Relaxed structures: amorphous SiO2/HfO2 with an oxide layer of 50% P and 50% Sc

Each slab has the added oxide between SiO2 below and HfO2 above. Learned potentials melted, quenched and relaxed it. DFT then relaxed only its middle, for up to 12 steps.

A slab (Hf24O112P4Sc4Si24), relaxed in r2SCAN:
168
Lattice="10.5 0 0 0 10.5 0 0 0 30" pbc="T T F"
O 4.05 3.231 5.465
O 6.595 4.036 5.537
O 1.349 4.02 5.717
O 7.47 6.649 5.728
O 6.12 1.372 5.874
O 3.249 5.728 5.947
O 5.039 7.69 5.883
Si 5.555 2.891 6.049
O 9.084 4.483 6.136
O 6.96 9.418 6.084
Si 2.902 4.169 6.197
Si 7.578 5.099 6.302
Si 6.583 7.89 6.364
O 8.576 0.774 6.556
Si 0.034 3.964 6.702
Si 3.808 7.034 6.712
Si 7.029 0.372 6.81
O 2.605 8.134 6.821
O 0.008 2.388 7.089
O 0.534 10.145 7.053
Si 9.966 0.881 7.366
O 5.448 2.96 7.656
Si 1.488 8.949 7.707
O 2.979 3.756 7.789
O 6.995 5.216 7.837
O 0.316 5.029 7.893
O 6.71 7.757 7.988
O 4.504 6.445 8.086
O 0.514 7.755 8.263
O 6.599 0.377 8.435
Si 4.164 3.02 8.613
Si 6.077 6.374 8.555
O 2.411 9.719 8.793
O 9.461 0.794 8.896
Si 0.559 6.25 8.904
O 3.743 1.508 9.021
Si 2.571 0.6 9.665
O 9.636 6.502 9.713
O 1.217 1.527 9.776
O 7.414 2.178 9.808
Si 6.939 0.639 9.965
O 4.604 3.788 10.022
O 6.234 5.85 10.039
O 1.714 6.005 10.02
Si 10.247 0.996 10.321
O 9.063 4.321 10.701
O 7.907 10.03 10.754
Si 8.176 3.026 10.943
Si 5.672 4.595 10.957
Si 9.224 5.875 11.13
O 2.768 0.03 11.186
O 5.79 0.395 11.159
O 0.141 10.161 11.156
O 9.382 1.951 11.331
O 1.696 8.111 11.55
Si 1.532 6.499 11.588
O 6.823 3.639 11.657
O 6.06 8.251 11.686
Si 1.536 9.663 11.796
O 7.945 6.438 11.909
Si 6.721 9.713 11.889
O 0.026 6.08 12.087
O 5.295 5.593 12.181
Si 6.411 6.798 12.373
O 2.523 5.918 12.681
O 1.465 9.925 13.414
O 7.177 9.925 13.454
O 6.433 7.036 13.928
O 2.495 1.645 13.973
O 1.132 3.743 14.508
Sc 1.981 5.655 14.518
P 1.769 0.331 14.618
O 3.65 3.798 14.766
P 2.394 2.951 14.863
Si 7.391 9.587 15.046
O 0.51 0.84 15.257
O 0.596 6.77 15.267
O 8.217 8.2 15.418
O 2.787 10.153 15.48
O 8.422 0.159 15.749
O 4.439 6.862 15.815
Sc 6.482 6.857 15.774
O 6.009 9.39 15.88
O 8.391 5.633 16.016
O 8.618 3.148 16.051
O 6.315 4.472 16.214
O 2.242 2.56 16.339
Hf 9.665 7.221 16.425
Sc 0.056 2.559 16.588
P 7.817 4.305 16.586
O 2.589 5.465 16.582
O 4.828 1.699 16.69
Sc 4.365 10.338 16.793
Hf 4.309 3.487 16.98
P 3.485 6.636 16.968
O 10.434 9.116 17.03
Si 9.309 10.338 17.072
O 2.804 7.973 17.299
O 10.031 1.068 17.818
O 6.913 7.145 17.816
O 7.957 4.347 18.143
O 4.236 6.154 18.235
O 0.09 3.594 18.258
O 8.282 9.982 18.297
O 2.654 0.066 18.405
O 9.62 6.883 18.414
O 3.068 3.378 18.603
O 5.539 3.853 18.583
Hf 1.515 8.973 18.6
O 5.155 9.957 18.66
Hf 6.709 8.796 18.958
Hf 6.384 5.626 19.171
O 1.6 7.064 19.468
Hf 1.383 3.447 19.799
Hf 8.961 3.542 19.931
O 5.545 7.543 19.953
O 0.072 9.175 19.99
Hf 3.847 0.25 20.081
Hf 9.242 0.274 20.11
Hf 4.371 3.396 20.221
Hf 3.642 6.813 20.186
Hf 10.253 6.882 20.22
O 5.198 1.639 20.33
O 10.44 2.034 20.306
O 10.478 4.906 20.442
O 7.949 1.84 20.48
O 7.83 5.214 20.529
O 2.955 8.849 20.472
O 2.626 1.913 20.618
O 2.611 5.002 20.626
O 5.092 5.263 20.643
O 7.85 9.062 20.587
O 3.837 0.033 22.238
O 9.085 0.034 22.231
O 3.834 3.529 22.238
O 9.084 3.53 22.233
O 3.832 7.027 22.232
O 9.081 7.029 22.227
O 1.307 0.032 22.432
O 6.554 0.028 22.428
O 1.304 3.53 22.432
O 6.553 3.527 22.431
O 1.3 7.03 22.421
O 6.552 7.029 22.421
Hf 2.421 1.782 22.723
Hf 7.669 1.779 22.715
Hf 2.418 5.282 22.716
Hf 7.668 5.279 22.71
Hf 2.418 8.779 22.714
Hf 7.668 8.779 22.708
Hf 5.082 0.026 23.823
Hf 10.331 0.029 23.819
Hf 5.081 3.528 23.824
Hf 10.329 3.53 23.821
Hf 5.081 7.027 23.816
Hf 10.329 7.029 23.813
O 0.975 1.78 24.246
O 3.783 1.782 24.202
O 6.226 1.776 24.242
O 9.032 1.782 24.193
O 0.973 5.282 24.24
O 3.782 5.282 24.194
O 6.226 5.28 24.238
O 9.03 5.285 24.189
O 0.975 8.777 24.238
O 3.784 8.778 24.188
O 6.227 8.775 24.238
O 9.033 8.78 24.183

A slab (Hf24O112P4Sc4Si24), relaxed in r2SCAN:
168
Lattice="10.5 0 0 0 10.5 0 0 0 30" pbc="T T F"
O 5.556 5.339 5.498
O 2.915 6.08 5.525
O 3.831 10.454 5.538
O 4.749 7.971 5.619
O 6.627 9.704 5.642
O 1.243 9.675 5.773
Si 4.431 6.442 6.004
O 9.223 9.119 6.04
O 7.293 3.114 6.051
Si 5.069 9.499 6.077
O 1.045 4.351 6.159
O 0.517 7.113 6.157
Si 2.395 0.167 6.336
O 1.891 1.73 6.391
Si 1.555 5.878 6.415
O 9.864 2.401 6.462
Si 6.113 4.17 6.497
Si 0.204 8.68 6.549
Si 7.862 9.688 6.718
Si 0.844 2.901 6.895
Si 8.362 2.306 7.028
O 4.822 3.277 6.969
O 8.015 0.734 7.207
O 4.457 6.346 7.618
O 5.171 9.845 7.677
O 6.718 4.893 7.836
O 2.683 10.059 7.823
O 7.599 8.615 7.933
O 1.917 5.953 7.996
O 0.293 8.938 8.156
Si 4.509 2.993 8.549
O 8.348 3.036 8.499
O 0.941 3.118 8.509
O 3.85 1.557 8.748
Si 3.371 5.82 8.681
Si 4.021 10.445 8.658
Si 7.117 3.914 9.079
O 3.652 4.265 9.098
O 8.539 6.602 9.284
O 5.878 2.942 9.381
Si 7.728 8.01 9.366
Si 10.362 8.919 9.753
O 3.809 6.661 10.038
O 6.27 7.832 10.011
Si 0.566 3.405 10.079
O 10.326 4.85 10.108
O 8.751 9.044 10.088
O 4.242 10.053 10.21
Si 9.647 6.242 10.438
O 0.234 7.46 10.418
O 7.677 4.317 10.501
O 10.112 2.179 10.6
O 0.482 10.168 10.552
Si 5.153 7.04 10.869
O 1.759 3.537 11.146
O 6.391 0.639 11.299
Si 4.75 0.56 11.417
Si 10.42 0.872 11.523
O 4.034 1.958 11.512
O 5.925 5.797 11.578
Si 7.409 5.208 11.786
O 8.715 6.193 11.824
O 4.794 7.94 12.147
O 8.978 0.431 12.206
Si 7.411 0.41 12.538
O 1.059 1.189 12.611
Sc 2.511 2.483 12.564
O 4.444 10.334 12.877
O 7.35 4.286 13.104
Si 5.305 9.016 13.199
O 6.878 9.489 13.221
O 7.106 1.628 13.627
Si 7.686 3.066 14.057
O 9.257 2.895 14.456
O 3.712 2.63 14.567
O 4.902 8.332 14.639
O 7.203 3.537 15.591
O 6.127 6.503 15.901
P 4.212 2.476 15.953
P 5.56 7.91 15.971
O 0.75 2.899 16.244
O 6.67 8.931 16.241
O 5.324 1.483 16.28
O 1.026 6.132 16.297
Hf 9.132 3.054 16.385
O 4.443 3.841 16.682
O 2.997 1.726 16.827
Sc 6.285 4.801 16.954
O 9.297 5.043 17.001
O 4.467 8.011 17.038
Sc 6.727 0.174 17.068
O 8.517 1.259 17.052
P 10.311 6.296 17.074
O 9.502 7.587 17.092
P 1.593 2.275 17.312
O 0.931 1.109 18.006
O 7.369 3.61 18.323
O 2.047 3.299 18.408
O 5.307 5.824 18.62
O 5.458 10.136 18.627
O 0.013 6.148 18.723
O 7.975 9.754 18.653
O 2.733 6.311 18.846
Hf 9.373 0.824 18.886
O 9.906 2.888 18.863
O 7.864 6.355 18.883
O 2.846 9.757 18.856
O 4.815 2.769 19.015
Hf 3.787 8.019 18.951
O 10.453 9.593 19.032
Sc 3.954 0.95 19.142
Hf 3.764 4.535 19.111
Hf 9.058 8.046 19.133
Hf 8.92 4.647 19.238
O 7.661 1.257 20.104
Hf 1.045 2.83 20.328
Hf 6.386 2.868 20.281
Hf 6.427 6.316 20.324
Hf 1.423 9.905 20.341
Hf 6.582 9.925 20.295
O 2.396 1.262 20.43
Hf 1.301 6.315 20.388
O 5.051 8.01 20.547
O 2.34 4.463 20.581
O 2.317 8.065 20.589
O 7.553 8.137 20.576
O 7.559 4.535 20.72
O 5.176 0.981 20.825
O 10.373 1.057 20.759
O 5.012 4.614 20.795
O 10.313 4.577 20.799
O 10.238 7.752 20.787
O 0.963 2.787 22.439
O 6.213 2.787 22.437
O 0.964 6.287 22.441
O 6.214 6.288 22.439
O 0.967 9.781 22.444
O 6.215 9.784 22.44
O 3.686 2.795 22.633
O 8.935 2.785 22.631
O 3.685 6.297 22.635
O 8.937 6.29 22.635
O 3.686 9.792 22.634
O 8.938 9.786 22.634
Hf 4.801 1.042 22.921
Hf 10.052 1.037 22.922
Hf 4.801 4.545 22.921
Hf 10.051 4.538 22.922
Hf 4.804 8.044 22.923
Hf 10.055 8.038 22.926
Hf 2.216 2.793 24.023
Hf 7.464 2.786 24.022
Hf 2.216 6.293 24.027
Hf 7.466 6.287 24.024
Hf 2.219 9.791 24.028
Hf 7.467 9.786 24.024
O 0.92 1.043 24.396
O 3.362 1.044 24.446
O 6.169 1.041 24.396
O 8.611 1.036 24.446
O 0.92 4.543 24.397
O 3.362 4.544 24.447
O 6.17 4.541 24.395
O 8.611 4.535 24.445
O 0.924 8.037 24.402
O 6.174 8.038 24.397
O 3.368 8.045 24.454
O 8.616 8.038 24.452

A slab (Hf24O112P4Sc4Si24), relaxed in r2SCAN:
168
Lattice="10.5 0 0 0 10.5 0 0 0 29" pbc="T T F"
O 7.792 6.409 5.04
O 5.131 6.697 5.148
O 9.318 0.576 5.153
O 4.4 3.028 5.23
O 6.5 4.325 5.193
O 0.735 9.336 5.177
O 9.634 3.344 5.324
O 1.735 3.892 5.415
O 2.828 7.731 5.437
O 7.236 1.981 5.478
O 10.344 5.91 5.531
Si 6.416 5.857 5.614
Si 8.843 1.992 5.814
Si 5.953 2.95 5.795
O 9.013 8.357 5.793
Si 0.259 4.372 5.934
Si 9.833 9.723 5.89
Si 9.035 6.769 5.995
Si 2.049 9.017 6.035
Si 3.193 3.701 6.143
O 2.794 10.474 6.142
Si 3.943 6.858 6.25
O 3.531 5.275 6.624
O 6.294 5.914 7.244
O 3.059 2.506 7.265
O 9.304 1.963 7.383
O 5.747 2.725 7.384
Si 2.815 0.906 7.495
O 4.352 7.884 7.487
O 1.593 8.544 7.517
O 9.842 10.011 7.49
O 0.318 4.396 7.561
O 8.743 6.346 7.568
Si 10.226 0.905 8.216
O 1.346 0.961 8.186
Si 7.461 5.685 8.346
O 3.918 0.04 8.38
O 7.516 4.09 8.663
O 1.383 6.368 8.734
Si 4.188 8.938 8.729
Si 6.147 3.223 8.857
Si 0.44 5.097 9.023
Si 1.578 7.931 8.976
O 5.026 4.178 9.598
O 7.198 6.645 9.588
O 5.519 8.702 9.576
O 2.975 8.365 9.653
O 9.834 0.92 9.784
O 6.431 1.956 9.823
O 9.505 5.37 9.832
O 0.397 8.525 9.881
O 1.058 4.579 10.499
Si 6.204 7.529 10.46
Si 5.132 4.699 11.157
O 5.252 6.344 11.168
Si 10.264 5.282 11.328
Si 9.534 0.674 11.353
Si 6.732 2.139 11.411
Si 0.077 8.403 11.45
O 8.241 1.58 11.706
O 6.417 3.786 11.716
O 6.84 8.35 11.668
O 9.477 9.564 11.715
O 10.277 6.868 11.834
O 3.84 4.403 12.084
O 0.255 1.146 12.311
O 1.459 8.693 12.303
O 5.773 1.469 12.492
O 9.902 4.526 12.68
O 3.966 8.645 12.729
O 2.132 2.659 13.139
Sc 5.885 7.961 13.229
O 7.07 6.245 13.32
P 2.623 9.03 13.266
O 2.487 0.081 13.431
Si 1.379 1.295 13.428
Si 3.019 3.996 13.444
O 2.007 5.12 14.008
Sc 5.858 2.542 14.11
O 7.409 3.936 14.418
O 6.312 9.465 14.431
O 4.169 3.522 14.498
Sc 0.059 5.014 14.481
P 7.303 5.486 14.6
O 2.397 8.347 14.606
O 0.708 1.227 14.954
O 7.32 1.177 15.162
O 4.932 0.925 15.329
O 8.665 5.855 15.256
P 6.232 0.073 15.466
O 6.141 5.866 15.528
O 10.039 3.266 15.731
P 0.708 2.279 16.14
O 2.023 2.995 16.105
O 0.329 6.396 16.101
Hf 7.945 2.826 16.445
Hf 1.922 7.448 16.402
Sc 4.03 2.575 16.499
O 5.995 3.201 16.464
O 6.365 9.948 16.836
O 1.132 9.012 17.14
O 0.408 1.66 17.484
O 7.882 4.551 17.522
Hf 5.89 5.219 17.515
Hf 9.214 6.121 17.517
O 4.019 4.23 17.6
O 4.886 7.006 17.648
O 7.984 1.604 17.878
O 7.517 7.151 17.88
O 2.224 6.615 18.133
O 3.972 1.69 18.338
Hf 6.11 8.554 18.375
O 10.34 4.818 18.567
O 4.049 9.083 18.702
O 10.113 7.335 19.073
Hf 0.847 8.995 19.077
O 9.933 10.305 19.45
Hf 3.981 3.569 19.506
O 5.324 5.154 19.485
Hf 3.953 6.819 19.543
Hf 0.493 1.508 19.637
O 6.199 10.339 19.555
O 2.026 0.028 19.73
Hf 4.054 0.265 19.696
Hf 7.416 1.415 19.727
Hf 0.964 5.867 19.736
O 2.763 5.109 20.041
O 5.765 2.503 20.146
O 9.255 2.371 20.209
O 2.216 2.594 20.179
O 5.678 7.761 20.185
O 2.127 7.758 20.254
O 0.528 1.228 21.817
O 4.026 1.229 21.817
O 7.526 1.23 21.819
O 0.528 6.48 21.809
O 4.029 6.481 21.809
O 7.53 6.481 21.811
O 0.528 3.755 22.007
O 4.025 3.755 22.005
O 7.527 3.757 22.007
O 0.528 9.007 22.007
O 4.033 9.008 22.006
O 7.531 9.009 22.003
Hf 2.276 2.638 22.299
Hf 5.776 2.641 22.297
Hf 9.276 2.64 22.298
Hf 2.28 7.892 22.29
Hf 5.781 7.892 22.29
Hf 9.278 7.891 22.293
Hf 0.529 5.228 23.395
Hf 4.027 5.228 23.393
Hf 7.528 5.228 23.395
Hf 0.529 10.475 23.401
Hf 4.031 10.475 23.4
Hf 7.53 10.476 23.401
O 2.276 1.268 23.775
O 5.773 1.273 23.773
O 9.28 1.271 23.773
O 2.279 4.078 23.824
O 5.776 4.082 23.819
O 9.277 4.08 23.822
O 2.277 6.521 23.762
O 5.778 6.523 23.765
O 9.281 6.521 23.767
O 2.281 9.326 23.82
O 5.783 9.329 23.822
O 9.276 9.327 23.825

A slab (Hf24O112P4Sc4Si24), relaxed in r2SCAN:
168
Lattice="10.5 0 0 0 10.5 0 0 0 30" pbc="T T F"
O 3.676 7.601 5.429
O 5.307 5.463 5.644
O 3.082 10.198 5.562
O 2.122 2.226 5.725
O 2.661 4.949 5.719
O 0.123 4.007 5.92
O 5.762 9.239 5.935
Si 3.829 6.07 6.026
Si 4.127 9.036 6.108
O 0.396 0.261 6.153
O 7.866 4.524 6.178
O 7.292 7.121 6.169
O 8.358 9.813 6.232
Si 1.979 0.696 6.301
O 8.884 2.026 6.278
Si 1.704 3.715 6.282
Si 6.698 5.622 6.525
Si 9.169 3.607 6.603
Si 7.172 8.71 6.601
Si 9.377 0.523 6.731
O 3.804 6.419 7.609
O 4.008 9.13 7.724
O 2.336 0.606 7.896
O 1.901 3.538 7.885
O 6.119 5.39 8.076
O 9.402 3.874 8.188
O 7.287 8.563 8.235
O 9.405 0.626 8.358
O 8.967 6.445 8.472
Si 3.455 10.267 8.72
Si 4.685 5.792 8.8
Si 9.754 5.168 9.093
O 0.86 5.498 9.145
Si 8.414 7.812 9.146
O 4.608 0.813 9.242
Si 2.028 4.367 9.229
O 3.599 4.747 9.468
O 9.646 8.808 9.459
Si 9.56 10.401 9.736
O 2.703 9.449 9.899
O 5.045 6.793 10.027
O 1.557 3.354 10.405
O 8.22 0.292 10.513
O 0.365 0.456 10.479
O 9.24 4.995 10.604
O 8.003 7.173 10.607
Si 4.733 1.125 10.961
O 6.215 1.277 11.473
O 3.766 2.458 11.541
Si 2.88 9.313 11.504
Si 4.778 6.964 11.62
Si 8.772 6.151 11.727
Si 2.18 2.81 11.755
O 4.027 10.42 11.806
O 3.442 7.843 11.881
Si 7.834 0.79 12.001
Si 0.481 0.357 12.101
O 6.027 7.84 12.265
O 1.506 9.59 12.33
O 4.708 5.576 12.388
O 1.374 1.674 12.513
O 10.488 5.982 12.477
O 8.012 2.32 12.622
O 9.506 0.362 12.699
O 7.934 5.084 12.71
O 1.958 4.175 12.841
O 8.511 7.567 12.85
O 7.258 9.894 12.787
P 7.238 8.398 13.015
Si 8.395 3.669 13.344
P 0.564 4.901 13.388
O 10.056 3.721 13.471
Sc 4.069 4.394 13.732
O 6.914 8.333 14.531
O 5.397 3.12 14.612
O 0.907 5.404 14.75
O 7.828 3.595 14.899
O 3.554 5.379 15.259
P 6.588 2.847 15.521
O 6.941 1.368 15.665
Si 7.133 7.399 15.836
O 6.028 6.28 15.927
O 8.567 6.638 15.857
O 1.802 0.351 16.304
O 9.776 10.303 16.526
Sc 1.706 5.39 16.66
Sc 7.858 0.039 16.884
O 6.312 3.466 16.918
Hf 4.632 5.401 16.987
O 7.029 8.556 16.993
P 0.565 0.475 17.072
O 3.092 3.991 17.212
O 10.069 4.708 17.212
Si 9.399 6.17 17.157
O 0.178 7.174 17.349
O 3.08 6.756 17.431
O 0.133 1.917 17.473
O 7.621 1.235 18.443
O 8.468 6.622 18.498
O 0.773 10.169 18.506
O 5.248 6.886 18.621
Hf 10.449 3.294 18.947
O 5.091 4.421 18.867
O 1.45 4.808 18.915
Hf 3.497 8.074 18.876
O 5.076 9.429 18.88
O 8.487 9.385 18.909
Hf 10.225 8.262 19.028
Hf 6.591 2.913 19.116
Sc 3.241 3.355 19.067
O 8.444 3.867 19.121
Hf 6.778 8.209 19.096
O 4.692 1.882 19.229
O 1.612 7.87 19.517
O 1.753 2.193 19.64
O 9.935 1.648 20.228
Hf 8.378 0.433 20.329
Hf 5.058 0.33 20.378
Hf 1.237 0.467 20.392
Hf 8.506 5.476 20.397
Hf 5.117 5.682 20.444
Hf 1.544 5.978 20.5
O 10.094 6.844 20.475
O 3.526 6.968 20.55
O 6.888 6.822 20.573
O 6.746 1.609 20.733
O 3.141 10.02 20.666
O 6.712 9.522 20.808
O 6.682 4.29 20.877
O 10.299 4.377 20.87
O 3.28 4.452 20.874
O 10.189 9.62 20.861
O 1.471 0.272 22.517
O 4.971 0.275 22.511
O 8.462 0.274 22.513
O 1.473 5.524 22.521
O 4.975 5.526 22.523
O 8.464 5.525 22.525
O 1.475 2.995 22.71
O 4.972 2.998 22.715
O 8.47 2.998 22.713
O 1.474 8.245 22.712
O 4.977 8.244 22.716
O 8.473 8.244 22.713
Hf 3.224 4.111 23.003
Hf 6.721 4.115 23.006
Hf 10.223 4.112 23.002
Hf 3.226 9.359 22.997
Hf 6.723 9.361 22.997
Hf 10.223 9.36 22.998
Hf 1.473 1.522 24.1
Hf 4.971 1.52 24.1
Hf 8.469 1.524 24.099
Hf 1.474 6.774 24.105
Hf 4.975 6.774 24.109
Hf 8.472 6.775 24.109
O 3.225 0.225 24.47
O 6.718 0.228 24.471
O 10.216 0.227 24.469
O 3.22 2.667 24.529
O 6.721 2.67 24.529
O 10.224 2.668 24.522
O 3.224 5.477 24.478
O 6.72 5.478 24.487
O 10.224 5.477 24.476
O 3.224 7.919 24.527
O 6.726 7.922 24.531
O 10.224 7.92 24.527

A slab (Hf24O112P4Sc4Si24), relaxed in r2SCAN:
168
Lattice="10.5 0 0 0 10.5 0 0 0 30" pbc="T T F"
O 2.317 4.683 5.481
O 10.159 4.002 5.644
O 4.77 3.497 5.675
O 4.715 6.122 5.752
O 7.372 3.883 6.034
Si 3.841 4.795 6.074
O 1.594 2.268 6.255
Si 1.159 3.825 6.27
O 6.919 7.622 6.286
O 6.469 1.469 6.507
O 2.811 0.039 6.628
Si 6.066 3.047 6.558
Si 8.874 3.632 6.595
O 8.157 9.908 6.628
Si 5.41 7.195 6.762
O 4.389 8.449 6.83
O 8.982 2.022 6.889
O 9.612 7.793 7.042
Si 7.846 0.887 7.184
Si 8.081 8.376 7.169
Si 2.26 1.358 7.404
Si 3.17 9.232 7.521
O 3.602 4.779 7.673
O 1.856 8.238 7.687
O 1.033 4.197 7.857
O 8.996 4.578 7.918
O 5.712 3.369 8.13
O 3.384 2.216 8.216
Si 0.318 7.854 8.163
O 5.585 6.609 8.277
O 1.217 0.791 8.507
Si 4.162 3.597 8.615
O 7.567 8.204 8.729
O 7.768 0.681 8.77
Si 10.361 4.846 8.771
O 0.245 6.421 8.937
O 3.718 9.927 8.897
O 10.392 9.069 9.139
Si 6.583 7.076 9.444
Si 0.528 10.469 9.679
O 7.672 6.035 10.091
Si 7.03 0.779 10.219
O 4.149 3.972 10.155
O 10.384 4.074 10.162
O 10.009 1.087 10.259
O 5.912 10.113 10.28
Si 4.287 10.095 10.395
O 6.623 2.242 10.656
O 5.515 7.278 10.651
O 1.434 10.143 10.997
O 3.918 0.977 11.151
O 3.728 8.909 11.331
Sc 5.42 3.513 11.536
O 8.029 0.351 11.564
Si 9.423 1.242 11.736
Si 7.845 5.882 11.695
O 3.051 6.381 11.746
Si 10.307 4.141 11.76
Si 4.307 7.461 11.751
O 9.284 5.318 12.142
O 10.141 8.132 12.096
O 9.582 2.75 12.239
O 6.633 4.994 12.321
O 1.276 4.415 12.377
O 7.629 7.271 12.506
Si 1.268 10.385 12.591
O 10.179 0.295 12.841
Si 3.815 1.285 12.765
Si 2.248 5.607 12.944
Sc 8.36 9.048 12.92
O 4.348 2.755 12.993
O 2.241 1.023 13.137
O 4.889 7.458 13.226
P 0.355 7.93 13.407
O 1.463 9.041 13.513
O 4.693 0.207 13.591
O 1.085 6.617 13.623
Sc 6.286 6.338 13.945
O 3.202 5.24 14.15
O 6.927 9.383 14.152
O 9.769 8.149 14.492
Si 5.529 9.964 14.732
O 5.85 4.649 15.031
O 7.669 6.457 15.401
O 4.707 8.981 15.672
O 6.053 0.63 15.86
Hf 4.09 4.807 15.902
O 8.416 3.624 16.076
O 8.528 0.599 16.234
O 2.536 3.501 16.173
Hf 9.028 7.48 16.472
Hf 7.079 4.864 16.698
O 4.662 6.498 16.665
P 7.182 0.204 16.828
O 0.414 2.352 16.753
O 10.316 6.204 17.033
O 10.119 9.091 17.097
O 7.051 9.186 17.16
P 1.697 2.946 17.305
Hf 8.984 2.297 17.39
O 5.314 3.955 17.487
Hf 5.08 8.285 17.509
O 7.708 6.658 17.926
O 7.11 1.028 18.134
O 2.524 2.039 18.201
O 1.411 4.131 18.326
O 7.63 3.71 18.469
O 2.474 6.891 18.513
P 10.481 9.369 18.559
O 4.234 9.686 18.588
O 1.324 10.056 18.649
Hf 0.659 6.109 18.852
O 9.409 10.3 19.134
O 9.78 2.513 19.233
O 10.382 8.014 19.309
Hf 5.676 3.433 19.446
O 5.406 7.201 19.366
Hf 2.904 0.009 19.843
O 4.328 2.08 19.921
O 4.223 4.745 19.921
O 9.398 5.586 19.883
Hf 7.484 6.883 19.899
Hf 2.655 3.347 20.012
Sc 7.769 0.159 20.105
Hf 3.522 6.798 20.132
Hf 8.701 3.745 20.209
O 7.219 8.788 20.519
O 7.121 2.068 20.558
O 6.881 5.049 20.555
O 1.792 5.322 20.557
O 2.539 8.693 20.591
O 1.787 1.67 20.65
O 3.058 0.006 22.204
O 8.31 -0.001 22.212
O 3.056 3.508 22.209
O 8.307 3.505 22.212
O 3.052 7.015 22.206
O 8.304 7.004 22.211
O 0.533 0.007 22.399
O 5.784 0.006 22.405
O 0.531 3.508 22.4
O 5.784 3.506 22.406
O 0.528 7.009 22.4
O 5.779 7.006 22.403
Hf 1.649 1.757 22.69
Hf 6.899 1.755 22.698
Hf 1.645 5.26 22.691
Hf 6.896 5.258 22.697
Hf 1.648 8.758 22.688
Hf 6.897 8.756 22.696
Hf 4.312 0.005 23.79
Hf 9.567 0.003 23.792
Hf 4.312 3.505 23.793
Hf 9.564 3.505 23.793
Hf 4.309 7.008 23.791
Hf 9.562 7.006 23.793
O 0.213 1.755 24.213
O 3.02 1.759 24.161
O 5.46 1.755 24.218
O 8.273 1.758 24.167
O 0.21 5.257 24.215
O 3.017 5.262 24.162
O 5.457 5.257 24.219
O 8.27 5.258 24.166
O 0.212 8.757 24.215
O 3.019 8.762 24.162
O 5.46 8.754 24.218
O 8.27 8.755 24.169
